Relaxed crystal structures

Fe3InO6 (Pc), relaxed in r2SCAN:
{"group": "Pc", "cell": {"a": 7.589, "b": 5.13, "c": 5.502, "beta": 95.28}, "sites": [["Fe", "2a", 0, 0.7501, 0], ["Fe", "2a", 0.476, 0.2496, 0.4867], ["Fe", "2a", 0.2004, 0.251, 0.0688], ["In", "2a", 0.7049, 0.7485, 0.563], ["O", "2a", 0.0951, 0.9432, 0.288], ["O", "2a", 0.5739, 0.4484, 0.7655], ["O", "2a", 0.9604, 0.4106, 0.1431], ["O", "2a", 0.4321, 0.9164, 0.6337], ["O", "2a", 0.7538, 0.8717, 0.9475], ["O", "2a", 0.2474, 0.4059, 0.4377]]}

Fe3InO6 (Pc), relaxed in HSE06:
{"group": "Pc", "cell": {"a": 7.582, "b": 5.138, "c": 5.505, "beta": 95.25}, "sites": [["Fe", "2a", 0, 0.7504, 0], ["Fe", "2a", 0.4783, 0.2496, 0.4875], ["Fe", "2a", 0.2004, 0.2515, 0.0717], ["In", "2a", 0.705, 0.7486, 0.5642], ["O", "2a", 0.0947, 0.9447, 0.2897], ["O", "2a", 0.5754, 0.4484, 0.7676], ["O", "2a", 0.9599, 0.4104, 0.1424], ["O", "2a", 0.4331, 0.9153, 0.6367], ["O", "2a", 0.7532, 0.873, 0.9483], ["O", "2a", 0.2472, 0.4048, 0.4379]]}

InCmO3 (R3c), relaxed in r2SCAN:
{"group": "R3c", "cell": {"a": 5.776, "c": 14.601}, "sites": [["In", "6a", 0, 0, 0], ["Cm", "6a", 0, 0, 0.2747], ["O", "18b", 0.0659, 0.3583, 0.0661]]}

FeInO3 (Pnma), relaxed in r2SCAN:
{"group": "Pnma", "cell": {"a": 5.399, "b": 7.737, "c": 5.163}, "sites": [["In", "4c", 0.0625, 0.25, 0.9768], ["Fe", "4b", 0, 0, 0.5], ["O", "4c", 0.438, 0.25, 0.1309], ["O", "8d", 0.3043, 0.07, 0.693]]}

FeInO3 (Pna21), relaxed in r2SCAN:
{"group": "Pna2_1", "cell": {"a": 5.366, "b": 9.268, "c": 9.753}, "sites": [["In", "4a", 0.1897, 0.1495, 0.5807], ["Fe", "4a", 0.6847, 0.0422, 0.7974], ["Fe", "4a", 0.1791, 0.159, -0.0038], ["In", "4a", 0.8155, 0.1567, 0.3039], ["O", "4a", 0.9914, 0.3113, 0.4354], ["O", "4a", 0.53, 0.5054, 0.4308], ["O", "4a", 0.6235, 0.9939, 0.2091], ["O", "4a", 0.1658, 0.1508, 0.1918], ["O", "4a", 0.844, 0.1675, 0.6823], ["O", "4a", 0.5104, 0.1709, 0.9428]]}

FeInO3 (R32), relaxed in r2SCAN:
{"group": "R32", "cell": {"a": 5.292, "c": 14.098}, "sites": [["Fe", "6c", 0, 0, 0.1066], ["In", "6c", 0, 0, 0.3923], ["O", "9d", 0.2818, 0, 0], ["O", "9e", 0.6779, 0, 0.5]]}
